Relaxed surfaces of Hg4TeSe3 (I-42m)

Miller indices refer to the conventional cell with roughly a = 6.2 Å, c = 12.5 Å. A slab's termination, or an adsorbate's site, needn't be the most stable one. Unless it was free, the lattice is the bulk crystal's, which may come from another functional.

A (102) slab (20 Hg, 15 Se and 5 Te atoms), relaxed in r2SCAN+rVV10:
40
Lattice="6.2429 0 0 0 17.6432 0 0 0 23.2385" pbc="T T F"
Te 3.098 2.232 6.867
Se 3.037 15.336 7.03
Se 3.117 6.498 7.059
Se 3.221 11.129 7.088
Hg 2.167 8.834 7.611
Hg 1.884 17.561 7.75
Hg 1.745 4.427 7.899
Hg 1.815 13.166 7.882
Hg 4.574 15.443 9.145
Hg 4.559 2.178 9.224
Hg 4.561 6.53 9.268
Te 6.15 8.849 9.291
Se 6.106 17.627 9.414
Hg 4.39 11.077 9.478
Se 6.063 13.221 9.511
Se 6.086 4.359 9.624
Se 3.01 2.184 11.502
Hg 1.587 8.729 11.497
Se 3.151 6.598 11.619
Te 3.128 15.42 11.619
Hg 1.434 17.636 11.588
Hg 1.587 4.467 11.741
Se 3.01 11.012 11.736
Hg 1.434 13.203 11.65
Se 6.086 8.837 13.615
Se 6.063 17.618 13.727
Hg 4.39 2.12 13.76
Se 6.106 13.213 13.825
Te 6.15 4.347 13.948
Hg 4.561 6.666 13.97
Hg 4.559 11.019 14.015
Hg 4.574 15.397 14.094
Hg 1.745 8.769 15.339
Hg 1.815 0.031 15.356
Hg 1.884 13.278 15.489
Hg 2.167 4.363 15.627
Se 3.221 2.067 16.15
Se 3.117 6.699 16.18
Se 3.037 15.504 16.209
Te 3.098 10.964 16.371

A (110) slab (12 Hg, 9 Se and 3 Te atoms), relaxed in r2SCAN+rVV10 with the first 8 atoms held:
24
Lattice="7.6376 0 0 -2.5348 7.2047 0 0 0 25.3815" pbc="T T F"
Hg 3.864 2.673 11.544
Se 3.819 0 11.63
Se -1.267 3.602 11.63
Hg -1.222 6.275 11.716
Se 0 0 13.837
Hg -0.087 2.661 13.837
Te 2.551 3.602 13.837
Hg 2.564 6.403 13.837
Se -1.238 3.547 7.039
Se 1.346 7.195 7.039
Hg -0.884 6.035 7.699
Hg 4.131 2.484 7.797
Hg -0.087 2.855 9.309
Hg 2.38 6.339 9.309
Te 7.575 0.044 9.483
Se 2.484 3.65 9.452
Se 3.722 0.073 15.961
Se 6.27 3.669 15.961
Hg -1.385 6.39 16.14
Hg 3.751 2.753 16.291
Hg 0.287 2.563 17.633
Hg 2.78 6.083 17.633
Se 2.534 3.615 18.447
Te -2.49 7.173 18.561

A (001) slab (12 Hg, 9 Se and 3 Te atoms), relaxed in r2SCAN+rVV10 with the first 14 atoms held:
24
Lattice="6.2429 0 0 0 6.2429 0 0 0 32.9582" pbc="T T F"
Se 0 0 11.754
Te 3.121 3.121 11.754
Hg 1.5 1.5 13.363
Hg 4.743 4.743 13.363
Se 3.121 0 14.87
Se 0 3.121 14.87
Hg 4.622 1.621 16.378
Hg 1.621 4.622 16.378
Te 0 0 17.987
Se 3.121 3.121 17.987
Hg 1.621 1.621 19.595
Hg 4.622 4.622 19.595
Se 3.121 0 21.103
Se 0 3.121 21.103
Hg 1.553 1.553 8.408
Se 6.041 3.26 8.537
Se 3.26 6.041 8.537
Hg 4.688 1.462 10.122
Hg 1.462 4.688 10.122
Hg 4.689 1.542 22.637
Hg 1.542 4.689 22.637
Se 6.012 6.012 24.211
Hg 1.502 1.502 24.446
Te 3.356 3.356 24.395

A (114) slab (20 Hg, 15 Se and 5 Te atoms), relaxed in r2SCAN+rVV10 with the first 16 atoms held:
40
Lattice="8.8287 0 0 4.4144 10.8071 0 0 0 25.7246" pbc="T T F"
Hg 2.122 2.667 10.916
Hg 6.707 2.667 10.916
Se 6.622 10.801 10.957
Se 11.036 10.801 10.957
Te 4.414 3.595 12.23
Se 8.829 3.595 12.23
Hg 4.414 6.395 12.222
Hg 8.829 6.256 12.32
Se 6.622 7.195 13.503
Se 11.036 7.195 13.503
Hg 6.707 9.868 13.462
Hg 10.95 9.868 13.462
Hg 8.829 2.789 14.768
Te 4.414 10.795 14.776
Se 8.829 10.795 14.776
Hg 4.414 2.649 14.866
Te 8.44 0.028 6.966
Se 4.059 0.184 7.073
Hg 1.676 1.624 7.496
Hg 6.011 1.688 7.537
Se 7.219 3.743 8.444
Se 2.858 3.686 8.46
Hg 5.672 5.645 8.999
Hg 10.186 5.629 8.956
Hg 8.913 10.154 9.518
Hg 4.489 9.979 9.575
Se 3.92 7.268 9.731
Te 8.313 7.333 9.722
Se 2.221 3.816 15.939
Se 6.617 3.815 15.941
Hg 6.488 6.896 16.115
Hg 11.017 6.89 16.12
Hg 8.795 9.758 17.365
Hg 2.168 1.91 17.49
Hg 6.625 1.907 17.491
Se 4.347 7.093 17.547
Hg 4.378 9.719 17.484
Te 8.759 7.002 17.66
Se 6.6 10.654 18.769
Se 10.984 10.653 18.77

A (101) slab (24 Hg, 18 Se and 6 Te atoms), relaxed in r2SCAN+rVV10 with the first 22 atoms held:
48
Lattice="7.6376 0 0 -2.5348 11.3954 0 0 0 31.0059" pbc="T T F"
Hg 1.222 1.097 11.938
Hg 3.773 6.794 11.938
Se 6.354 0.575 12.712
Se 1.267 6.273 12.712
Hg 5.173 2.88 13.378
Hg 0.087 8.578 13.378
Te 2.535 2.285 14.107
Te 5.086 7.983 14.107
Hg 1.222 4.649 14.837
Hg 3.773 10.347 14.837
Se 6.354 3.995 15.503
Se 1.267 9.693 15.503
Hg 2.522 0.514 16.277
Hg 5.074 6.212 16.277
Se 7.621 0.007 16.898
Se 2.535 5.705 16.898
Hg 6.308 2.239 17.519
Hg 1.222 7.937 17.519
Se 3.802 1.717 18.294
Se -1.284 7.415 18.294
Hg 2.621 4.023 18.96
Hg 5.173 9.72 18.96
Se -0.784 11.098 7.1
Hg -0.087 0.988 8.202
Te 4.861 0.956 8.234
Te -0.109 6.601 8.184
Hg -1.016 9.205 8.752
Hg 2.145 7.712 8.942
Hg 3.747 2.92 9.756
Se 1.142 2.859 9.931
Se 4.063 8.758 10.08
Hg 0.006 5.197 10.633
Hg 2.378 10.974 10.695
Se 5.09 4.57 11.291
Se -0.087 10.175 11.257
Te 0.096 3.063 19.844
Te 2.563 8.924 19.772
Hg -1.048 5.537 20.078
Hg 1.296 11.34 20.238
Se 3.86 5.481 20.912
Se -1.084 10.42 21.16
Hg 7.093 0.343 21.846
Hg 4.452 3.29 21.835
Se -0.055 6.299 22.566
Hg 1.988 7.788 22.589
Se 4.821 1.005 22.677
Hg 5.706 7.881 22.963
Se 3.746 9.132 23.781

A (101) slab (24 Hg, 18 Se and 6 Te atoms), relaxed in r2SCAN+rVV10 with the first 22 atoms held:
48
Lattice="6.2429 0 0 0 13.9414 0 0 0 31.0059" pbc="T T F"
Se 0 1.389 12.046
Se 3.121 8.359 12.046
Hg 1.5 6.339 12.712
Hg 4.622 13.31 12.712
Te 3.121 4.175 13.441
Te 0 11.146 13.441
Hg 1.5 2.011 14.17
Hg 4.622 8.981 14.17
Se 0 6.962 14.837
Se 3.121 13.932 14.837
Hg 4.743 4.888 15.611
Hg 1.621 11.858 15.611
Se 0 2.777 16.232
Se 3.121 9.748 16.232
Hg 4.743 0.667 16.853
Hg 1.621 7.638 16.853
Se 3.121 5.564 17.628
Se 0 12.535 17.628
Hg 1.5 3.544 18.294
Hg 4.622 10.515 18.294
Te 3.121 1.38 19.023
Te 0 8.35 19.023
Te 3.337 6.876 7.429
Te 0.205 13.774 7.635
Hg 4.616 1.56 8.327
Hg 1.449 6.062 9.018
Se 0.126 9.654 9.031
Hg 5.073 11.874 9.232
Se 2.875 2.981 9.329
Hg 4.376 7.989 9.686
Hg 1.631 0.682 9.996
Se 3.042 12.468 10.721
Se 5.967 5.764 10.8
Hg 1.385 10.175 11.228
Hg 4.725 3.413 11.259
Hg 4.256 6.579 19.783
Hg 1.399 13.247 19.819
Se 2.818 10.967 20.214
Se 6.147 4.342 20.308
Hg 4.879 2.157 21.105
Hg 1.258 8.727 21.566
Hg 1.939 4.793 21.821
Hg 4.597 10.715 21.929
Se 6.062 13.826 21.909
Se 3.207 7.034 22.095
Hg 1.63 1.345 22.703
Se 3.331 3.013 23.239
Se 0.152 10.065 23.428

A (101) slab (32 Hg, 24 Se and 8 Te atoms), relaxed in r2SCAN+rVV10 with the first 22 atoms held:
64
Lattice="6.2429 0 0 0 13.9414 0 0 0 36.5879" pbc="T T F"
Se 0 6.962 14.837
Se 3.121 13.932 14.837
Hg 4.743 4.888 15.611
Hg 1.621 11.858 15.611
Se 0 2.777 16.232
Se 3.121 9.748 16.232
Hg 4.743 0.667 16.853
Hg 1.621 7.638 16.853
Se 3.121 5.564 17.628
Se 0 12.535 17.628
Hg 1.5 3.544 18.294
Hg 4.622 10.515 18.294
Te 3.121 1.38 19.023
Te 0 8.35 19.023
Hg 4.622 6.186 19.752
Hg 1.5 13.157 19.752
Se 0 4.166 20.419
Se 3.121 11.137 20.419
Hg 4.743 2.092 21.193
Hg 1.621 9.063 21.193
Se 3.121 6.953 21.814
Se 0 13.923 21.814
Te 3.315 6.847 7.406
Te 0.198 13.748 7.6
Hg 4.621 1.535 8.323
Hg 1.446 6.005 9.006
Se 0.161 9.613 9.043
Hg 5.107 11.834 9.21
Se 2.894 2.949 9.356
Hg 4.406 7.948 9.639
Hg 1.631 0.654 9.952
Se 3.029 12.41 10.65
Se 5.944 5.679 10.764
Hg 4.732 3.295 11.341
Hg 1.408 10.088 11.267
Se 0.011 1.269 12.037
Se 3.178 8.296 12.024
Hg 1.442 6.334 12.651
Hg 4.5 13.248 12.68
Te 3.106 4.197 13.445
Te 0.011 11.168 13.425
Hg 1.505 2.03 14.158
Hg 4.65 9.007 14.172
Hg 4.746 11.797 22.415
Hg 1.477 4.931 22.497
Se 3.028 2.777 23.129
Se 0.053 9.792 23.233
Hg 4.748 7.702 23.787
Hg 1.44 0.722 23.936
Te 3.128 12.536 24.606
Te 0.163 5.669 24.827
Hg 4.311 3.922 25.064
Hg 1.526 10.378 25.453
Se 2.894 8.1 25.754
Se 6.15 1.609 25.926
Hg 4.926 13.32 26.643
Hg 2.004 1.977 27.367
Hg 4.727 7.944 27.416
Se 6.092 11.051 27.463
Se 3.418 4.149 27.569
Hg 1.582 5.882 27.674
Hg 1.663 12.495 28.274
Se 3.368 0.214 28.814
Se 0.22 7.439 29.058

A (114) slab (20 Hg, 15 Se and 5 Te atoms), relaxed in r2SCAN+rVV10 with the first 12 atoms held:
40
Lattice="8.8287 0 0 4.4144 10.8071 0 0 0 27.0306" pbc="T T F"
Hg 2.122 2.655 12.222
Hg 6.707 2.655 12.222
Se 6.622 10.79 12.263
Se 11.036 10.79 12.263
Te 4.414 3.583 13.536
Se 8.829 3.583 13.536
Hg 4.414 6.384 13.528
Hg 8.829 6.244 13.627
Se 6.622 7.183 14.809
Se 11.036 7.183 14.809
Hg 6.707 9.856 14.768
Hg 10.95 9.856 14.768
Se 7.599 7.124 6.936
Hg 6.577 9.223 7.931
Te 12.963 10.355 8.282
Se 8.942 10.64 8.383
Hg 6.914 5.432 8.56
Hg 3.517 1.965 9.029
Hg 8.76 2.12 9.107
Se 6.37 3.22 9.595
Se 1.918 3.736 9.731
Hg 11.191 6.909 10.727
Te 8.576 7.068 10.948
Hg 8.841 9.901 10.941
Se 4.815 7.114 10.964
Hg 4.43 9.818 11.057
Se 4.42 0.183 15.958
Hg 8.542 2.85 16.05
Te 13.231 10.787 16.124
Hg 4.599 3.091 16.264
Se 2.135 3.816 17.085
Hg 6.712 6.204 17.312
Hg 11.185 6.741 17.452
Se 6.67 3.54 17.69
Hg 8.53 9.507 18.005
Hg 5.072 9.355 18.433
Hg 2.216 1.926 18.641
Se 4.552 6.906 18.813
Te 8.884 7.033 18.953
Se 6.798 10.667 19.932

A (114) slab (28 Hg, 21 Se and 7 Te atoms), relaxed in r2SCAN+rVV10 with the first 12 atoms held:
56
Lattice="8.8287 0 0 4.4144 10.8071 0 0 0 32.1224" pbc="T T F"
Se 6.622 7.183 14.809
Se 11.036 7.183 14.809
Hg 6.707 9.856 14.768
Hg 10.95 9.856 14.768
Hg 8.829 2.777 16.074
Te 4.414 10.784 16.082
Se 8.829 10.784 16.082
Hg 4.414 2.638 16.172
Hg 6.536 6.25 17.314
Hg 11.122 6.25 17.314
Se 2.207 3.577 17.355
Se 6.622 3.577 17.355
Se 7.548 7.097 6.948
Hg 6.527 9.204 7.933
Te 12.911 10.33 8.293
Se 8.882 10.645 8.338
Hg 6.845 5.391 8.552
Hg 3.447 1.952 9.038
Hg 8.727 2.093 9.12
Se 6.316 3.179 9.594
Se 1.856 3.709 9.77
Hg 11.185 6.878 10.684
Se 4.809 7.084 10.935
Te 8.567 7.08 10.88
Hg 8.942 9.912 10.892
Hg 4.452 9.799 11.066
Hg 6.645 2.757 12.23
Se 6.664 10.749 12.24
Hg 2.018 2.591 12.3
Se 11.061 10.789 12.263
Te 4.33 3.594 13.539
Hg 4.424 6.42 13.505
Se 8.759 3.635 13.554
Hg 8.84 6.359 13.553
Te 8.84 7.269 18.537
Se 4.404 7.262 18.561
Hg 8.962 10.099 18.667
Hg 4.312 9.974 18.758
Hg 2.056 2.587 19.863
Hg 6.601 2.77 19.896
Se 6.631 10.762 19.905
Se 6.635 0.051 20.098
Se 8.812 3.798 21.041
Hg 4.156 6.644 21.087
Te 4.302 3.696 21.185
Hg 9.082 6.704 21.218
Se 6.605 7.449 22.119
Hg 6.748 10.344 22.523
Hg 11.091 9.775 22.666
Se 11.081 7.111 22.772
Hg 8.492 2.343 23.118
Hg 4.981 2.224 23.431
Hg 6.633 5.56 23.678
Se 8.898 10.6 23.97
Te 4.505 10.696 24.11
Se 6.738 3.494 24.978
